Relaxed structures: Pm-3m TaIr3(100) on F-43m ZnTe(100)

5 cells of TaIr3(100) on 4 of ZnTe(100), with [02-1] along [01-1]; the film is strained by −1.0% and −1.0% in the plane and +0.8% along its normal. The learned potential PET-MAD placed the film on the substrate, for up to three pairs of terminations. DFT then relaxed up to 6 Å on each side of the interface, with the rest of the substrate held and the rest of the film rigid, and the same atoms of each slab alone.

The interface (45 Ir, 15 Ta, 24 Te and 24 Zn atoms), relaxed in r2SCAN+rVV10:
108
Lattice="0 8.606 0 -8.606 0 0 0 0 43.2" pbc="T T F"
Te -4.298 2.135 7.13
Te -8.601 6.438 7.13
Zn -5.872 2.158 9.056
Zn -2.727 2.161 9.061
Zn -7.03 6.464 9.061
Zn -1.569 6.461 9.056
Te -6.455 0.009 10.452
Te -2.15 0.004 10.45
Te -6.453 4.307 10.45
Te -2.152 4.312 10.452
Zn 0 0.021 11.991
Zn -8.605 4.281 11.988
Zn -4.303 4.324 11.991
Zn -4.302 8.584 11.988
Te -4.303 2.151 13.502
Te 0 2.151 13.502
Te -4.303 6.455 13.502
Te 0 6.455 13.502
Zn -6.455 2.151 15.024
Zn -2.151 2.151 15.024
Zn -6.455 6.455 15.024
Zn -2.151 6.455 15.024
Te -6.455 0 16.545
Te -2.151 0 16.545
Te -6.455 4.303 16.545
Te -2.151 4.303 16.545
Zn -4.303 0 18.066
Zn 0 0 18.066
Zn -4.303 4.303 18.066
Zn 0 4.303 18.066
Te -4.303 2.151 19.588
Te 0 2.151 19.588
Te -4.303 6.455 19.588
Te 0 6.455 19.588
Zn -6.492 2.042 21.101
Zn -2.114 2.256 21.104
Zn -6.419 6.427 21.115
Zn -2.187 6.476 21.114
Te -2.397 0.078 22.589
Te -6.223 4.218 22.591
Te -1.91 4.365 22.664
Te -6.708 8.54 22.658
Zn -4.67 0.846 24.176
Zn -3.956 3.446 24.177
Zn -7.868 5.03 24.495
Zn -0.768 7.867 24.5
Te -0.011 2.143 24.578
Te -4.316 6.449 24.642
Ir -7.756 0.427 26.413
Ir -1.732 1.287 26.407
Ir -4.316 2.145 26.38
Ir -6.901 3.002 26.407
Ir -0.877 3.862 26.412
Ir -3.461 4.698 26.432
Ir -6.065 5.59 26.427
Ir -0.013 6.447 26.434
Ir -2.568 7.306 26.428
Ir -5.172 8.198 26.432
Ta -3.478 0.418 28.241
Ta -5.155 3.872 28.241
Ir -6.035 1.299 28.301
Ta -0.014 2.145 28.258
Ir -2.599 2.991 28.301
Ir -7.773 4.708 28.307
Ta -1.736 5.612 28.253
Ir -4.317 6.448 28.325
Ta -6.897 7.284 28.253
Ir -0.86 8.187 28.308
Ir -7.753 0.43 30.28
Ir -1.73 1.282 30.282
Ir -4.317 2.145 30.277
Ir -6.904 3.007 30.282
Ir -0.88 3.86 30.28
Ir -3.454 4.725 30.269
Ir -6.038 5.582 30.266
Ir -0.014 6.448 30.273
Ir -2.595 7.313 30.266
Ir -5.179 8.17 30.269
Ta -3.456 0.424 32.185
Ir -6.038 1.283 32.229
Ta -0.014 2.146 32.185
Ir -2.595 3.005 32.229
Ta -5.177 3.867 32.185
Ir -7.759 4.726 32.229
Ta -1.735 5.588 32.185
Ir -4.317 6.447 32.229
Ta -6.899 7.309 32.185
Ir -0.874 8.168 32.229
Ir -7.757 0.422 34.198
Ir -1.735 1.284 34.196
Ir -4.315 2.143 34.198
Ir -6.898 3.005 34.196
Ir -0.873 3.864 34.198
Ir -3.456 4.726 34.196
Ir -6.036 5.586 34.198
Ir -0.013 6.447 34.196
Ir -2.594 7.307 34.198
Ir -5.177 8.169 34.196
Ta -3.454 0.424 36.105
Ir -6.035 1.283 36.099
Ta -0.012 2.146 36.105
Ir -2.592 3.004 36.099
Ta -5.175 3.867 36.105
Ir -7.756 4.726 36.099
Ta -1.733 5.588 36.105
Ir -4.313 6.447 36.099
Ta -6.896 7.309 36.105
Ir -0.871 8.168 36.099

The strained slab of Pm-3m TaIr3(100) alone (45 Ir and 15 Ta atoms), relaxed in r2SCAN+rVV10:
60
Lattice="0 8.606 0 -8.606 0 0 0 0 23.04" pbc="T T F"
Ir -7.763 0.425 6.688
Ir -1.739 1.286 6.688
Ir -4.32 2.146 6.688
Ir -6.902 3.007 6.688
Ir -0.878 3.868 6.688
Ir -3.46 4.728 6.688
Ir -6.042 5.589 6.688
Ir -0.018 6.449 6.688
Ir -2.599 7.31 6.688
Ir -5.181 8.171 6.688
Ta -3.46 0.425 8.455
Ta -0.018 2.146 8.454
Ta -5.181 3.868 8.454
Ta -1.739 5.589 8.455
Ta -6.902 7.31 8.454
Ir -6.042 1.286 8.565
Ir -2.599 3.007 8.565
Ir -7.763 4.728 8.565
Ir -4.321 6.45 8.565
Ir -0.878 8.171 8.565
Ir -7.763 0.425 10.513
Ir -1.739 1.286 10.512
Ir -4.321 2.146 10.513
Ir -6.902 3.007 10.512
Ir -0.878 3.867 10.513
Ir -3.46 4.728 10.512
Ir -6.042 5.589 10.513
Ir -0.018 6.449 10.512
Ir -2.599 7.31 10.513
Ir -5.181 8.17 10.512
Ta -3.46 0.426 12.426
Ta -0.018 2.147 12.426
Ta -5.181 3.868 12.426
Ta -1.739 5.59 12.426
Ta -6.902 7.311 12.426
Ir -6.042 1.285 12.47
Ir -2.599 3.006 12.47
Ir -7.763 4.727 12.47
Ir -4.321 6.449 12.47
Ir -0.878 8.17 12.47
Ir -7.761 0.424 14.439
Ir -1.739 1.286 14.437
Ir -4.319 2.145 14.439
Ir -6.902 3.007 14.437
Ir -0.876 3.866 14.439
Ir -3.46 4.728 14.437
Ir -6.04 5.587 14.439
Ir -0.017 6.449 14.437
Ir -2.598 7.308 14.439
Ir -5.181 8.17 14.437
Ta -3.458 0.426 16.346
Ir -6.038 1.285 16.34
Ta -0.015 2.147 16.346
Ir -2.596 3.006 16.34
Ta -5.179 3.869 16.346
Ir -7.76 4.727 16.34
Ta -1.737 5.59 16.346
Ir -4.317 6.448 16.34
Ta -6.9 7.311 16.346
Ir -0.875 8.17 16.34

The interface (45 Ir, 15 Ta, 24 Te and 24 Zn atoms), relaxed in r2SCAN+rVV10:
108
Lattice="0 8.606 0 -8.606 0 0 0 0 43.2" pbc="T T F"
Te -4.298 2.135 7.05
Te -8.601 6.438 7.05
Zn -5.872 2.158 8.976
Zn -2.727 2.161 8.981
Zn -7.03 6.464 8.981
Zn -1.569 6.461 8.976
Te -6.455 0.009 10.372
Te -2.15 0.004 10.37
Te -6.453 4.307 10.37
Te -2.152 4.312 10.372
Zn 0 0.021 11.911
Zn -8.605 4.281 11.908
Zn -4.303 4.324 11.911
Zn -4.302 8.584 11.908
Te -4.303 2.151 13.422
Te 0 2.151 13.422
Te -4.303 6.455 13.422
Te 0 6.455 13.422
Zn -6.455 2.151 14.943
Zn -2.151 2.151 14.943
Zn -6.455 6.455 14.943
Zn -2.151 6.455 14.943
Te -6.455 0 16.465
Te -2.151 0 16.465
Te -6.455 4.303 16.465
Te -2.151 4.303 16.465
Zn -4.303 0 17.986
Zn 0 0 17.986
Zn -4.303 4.303 17.986
Zn 0 4.303 17.986
Te -4.303 2.151 19.507
Te 0 2.151 19.507
Te -4.303 6.455 19.507
Te 0 6.455 19.507
Zn -2.121 2.105 21.016
Zn -6.484 2.191 21.013
Zn -2.203 6.39 21.047
Zn -6.402 6.51 21.046
Te -6.627 4.328 22.548
Te -6.271 0.075 22.555
Te -2.351 4.218 22.555
Te -1.996 8.573 22.552
Zn -0.359 5.17 24.115
Zn -8.27 7.717 24.118
Zn -3.898 0.793 24.231
Zn -4.764 3.513 24.259
Te -0.004 2.141 24.569
Te -4.304 6.446 24.582
Ir -4.309 2.137 26.384
Ir -7.793 0.403 26.499
Ta -1.799 1.231 26.52
Ta -6.821 3.039 26.526
Ir -0.825 3.871 26.499
Ta -3.365 4.66 26.545
Ir -6.002 5.59 26.542
Ta -0.005 6.439 26.455
Ir -2.612 7.287 26.546
Ta -5.249 8.219 26.545
Ir -3.484 0.411 28.421
Ir -6.045 1.307 28.418
Ir -0.006 2.136 28.414
Ir -2.572 2.965 28.418
Ir -5.132 3.862 28.422
Ir -7.733 4.712 28.421
Ir -1.72 5.569 28.418
Ir -4.308 6.439 28.449
Ir -6.896 7.309 28.417
Ir -0.883 8.167 28.422
Ir -7.753 0.416 30.399
Ta -1.723 1.272 30.427
Ir -4.308 2.136 30.394
Ta -6.894 3 30.427
Ir -0.863 3.856 30.399
Ta -3.442 4.72 30.427
Ir -6.028 5.577 30.402
Ta -0.005 6.439 30.43
Ir -2.588 7.301 30.403
Ta -5.174 8.158 30.427
Ir -3.448 0.415 32.35
Ir -0.006 2.136 32.35
Ir -5.17 3.858 32.35
Ir -1.727 5.579 32.35
Ir -6.891 7.3 32.35
Ir -6.029 1.275 32.351
Ir -2.586 2.996 32.351
Ir -7.75 4.718 32.351
Ir -4.308 6.439 32.351
Ir -0.865 8.16 32.351
Ir -7.751 0.413 34.333
Ir -4.309 2.134 34.333
Ir -0.867 3.855 34.333
Ir -6.03 5.577 34.333
Ir -2.588 7.298 34.333
Ta -1.726 1.275 34.368
Ta -6.89 2.997 34.368
Ta -3.447 4.718 34.368
Ta -0.005 6.439 34.368
Ta -5.169 8.16 34.368
Ir -3.445 0.413 36.179
Ir -6.027 1.274 36.179
Ir -0.003 2.135 36.179
Ir -2.585 2.995 36.179
Ir -5.166 3.856 36.179
Ir -7.749 4.716 36.179
Ir -1.724 5.577 36.179
Ir -4.306 6.438 36.179
Ir -6.887 7.298 36.179
Ir -0.864 8.159 36.179

The strained slab of Pm-3m TaIr3(100) alone (45 Ir and 15 Ta atoms), relaxed in r2SCAN+rVV10:
60
Lattice="0 8.606 0 -8.606 0 0 0 0 23.04" pbc="T T F"
Ir -7.752 0.415 6.699
Ta -1.727 1.276 6.672
Ir -4.309 2.136 6.699
Ta -6.891 2.997 6.672
Ir -0.867 3.857 6.699
Ta -3.449 4.718 6.672
Ir -6.031 5.578 6.699
Ta -0.006 6.44 6.672
Ir -2.588 7.3 6.699
Ta -5.17 8.161 6.672
Ir -3.449 0.415 8.595
Ir -6.031 1.276 8.596
Ir -0.006 2.136 8.595
Ir -2.588 2.997 8.596
Ir -5.17 3.857 8.595
Ir -7.752 4.718 8.596
Ir -1.728 5.579 8.595
Ir -4.309 6.439 8.596
Ir -6.891 7.3 8.595
Ir -0.867 8.16 8.596
Ir -7.752 0.415 10.564
Ta -1.728 1.276 10.585
Ir -4.309 2.136 10.564
Ta -6.891 2.997 10.585
Ir -0.867 3.857 10.564
Ta -3.449 4.718 10.585
Ir -6.03 5.579 10.564
Ta -0.007 6.439 10.585
Ir -2.588 7.3 10.564
Ta -5.17 8.16 10.585
Ir -3.45 0.415 12.514
Ir -6.03 1.275 12.515
Ir -0.007 2.137 12.514
Ir -2.588 2.997 12.515
Ir -5.171 3.858 12.514
Ir -7.751 4.718 12.515
Ir -1.728 5.579 12.514
Ir -4.309 6.439 12.515
Ir -6.892 7.3 12.514
Ir -0.867 8.16 12.515
Ir -7.753 0.413 14.496
Ta -1.727 1.276 14.532
Ir -4.31 2.134 14.496
Ta -6.891 2.997 14.532
Ir -0.868 3.856 14.496
Ta -3.449 4.718 14.532
Ir -6.031 5.577 14.496
Ta -0.006 6.439 14.532
Ir -2.589 7.298 14.496
Ta -5.17 8.16 14.532
Ir -3.446 0.414 16.342
Ir -6.029 1.274 16.343
Ir -0.004 2.135 16.342
Ir -2.586 2.995 16.343
Ir -5.167 3.856 16.342
Ir -7.75 4.716 16.343
Ir -1.725 5.577 16.342
Ir -4.307 6.438 16.343
Ir -6.889 7.298 16.342
Ir -0.865 8.159 16.343

The interface (45 Ir, 15 Ta, 24 Te and 24 Zn atoms), relaxed in r2SCAN+rVV10:
108
Lattice="0 8.606 0 -8.606 0 0 0 0 40.32" pbc="T T F"
Zn -0.003 0.005 6.533
Zn -4.306 4.308 6.533
Te -4.299 1.874 6.577
Te -8.604 2.439 6.581
Te -8.602 6.177 6.577
Te -4.301 6.742 6.581
Zn -6.45 2.152 8.17
Zn -2.15 2.154 8.172
Zn -6.452 6.457 8.172
Zn -2.147 6.455 8.17
Te -6.468 0.002 9.708
Te -2.138 0 9.707
Te -6.441 4.303 9.707
Te -2.165 4.304 9.708
Zn -4.303 0 11.232
Zn 0 0 11.232
Zn -4.303 4.303 11.232
Zn 0 4.303 11.232
Te -4.303 2.151 12.754
Te 0 2.151 12.754
Te -4.303 6.455 12.754
Te 0 6.455 12.754
Zn -6.455 2.151 14.275
Zn -2.151 2.151 14.275
Zn -6.455 6.455 14.275
Zn -2.151 6.455 14.275
Te -6.455 0 15.796
Te -2.151 0 15.796
Te -6.455 4.303 15.796
Te -2.151 4.303 15.796
Zn -4.303 0 17.318
Zn 0 0 17.318
Zn -4.303 4.303 17.318
Zn 0 4.303 17.318
Te -0.068 2.169 18.771
Te -4.402 6.456 18.803
Te -4.142 2.165 18.91
Te -8.59 6.437 18.881
Zn -6.424 2.158 20.107
Zn -2.224 6.465 20.234
Zn -6.444 6.618 20.543
Zn -1.997 2.265 20.682
Te -6.653 4.251 21.73
Te -7.215 0.322 21.842
Te -2.137 8.508 21.837
Te -3.287 4.636 22.256
Zn -0.62 3.604 22.368
Zn -4.886 7.909 22.387
Ir -5.944 1.088 24.148
Ir -2.469 2.801 24.079
Ir -5.085 3.7 24.069
Ir -1.567 5.417 24.119
Ir -4.188 6.277 24.14
Ir -0.767 7.954 24.132
Ir -3.333 0.254 24.154
Ir -8.479 1.933 24.15
Ir -7.621 4.584 24.157
Ir -6.8 7.133 24.172
Ta -4.212 1.978 25.935
Ta -0.759 3.671 25.944
Ta -7.627 0.225 25.99
Ir -1.607 1.11 26.026
Ir -6.779 2.824 26.029
Ir -3.332 4.526 26.003
Ta -5.9 5.413 25.953
Ir -8.506 6.256 26.045
Ta -2.469 7.14 25.955
Ir -5.05 7.998 26.044
Ir -3.335 0.241 27.992
Ir -5.921 1.106 27.993
Ir -8.499 1.963 27.986
Ir -2.468 2.821 27.988
Ir -5.053 3.684 27.991
Ir -7.643 4.543 27.993
Ir -1.616 5.405 27.99
Ir -4.192 6.261 27.988
Ir -6.775 7.125 27.996
Ir -0.75 7.986 27.996
Ta -7.637 0.242 29.902
Ir -1.612 1.101 29.945
Ta -4.194 1.963 29.902
Ir -6.776 2.822 29.945
Ta -0.752 3.684 29.902
Ir -3.334 4.543 29.945
Ta -5.915 5.405 29.902
Ir -8.497 6.264 29.945
Ta -2.473 7.126 29.902
Ir -5.055 7.985 29.945
Ir -3.332 0.239 31.914
Ir -5.915 1.101 31.912
Ir -8.495 1.96 31.914
Ir -2.473 2.822 31.912
Ir -5.053 3.682 31.914
Ir -7.636 4.544 31.912
Ir -1.611 5.403 31.914
Ir -4.194 6.265 31.912
Ir -6.774 7.124 31.914
Ir -0.752 7.986 31.912
Ta -7.635 0.242 33.822
Ir -1.609 1.1 33.815
Ta -4.192 1.963 33.822
Ir -6.773 2.822 33.815
Ta -0.75 3.684 33.822
Ir -3.33 4.543 33.815
Ta -5.913 5.405 33.822
Ir -8.494 6.264 33.815
Ta -2.471 7.127 33.822
Ir -5.051 7.985 33.815
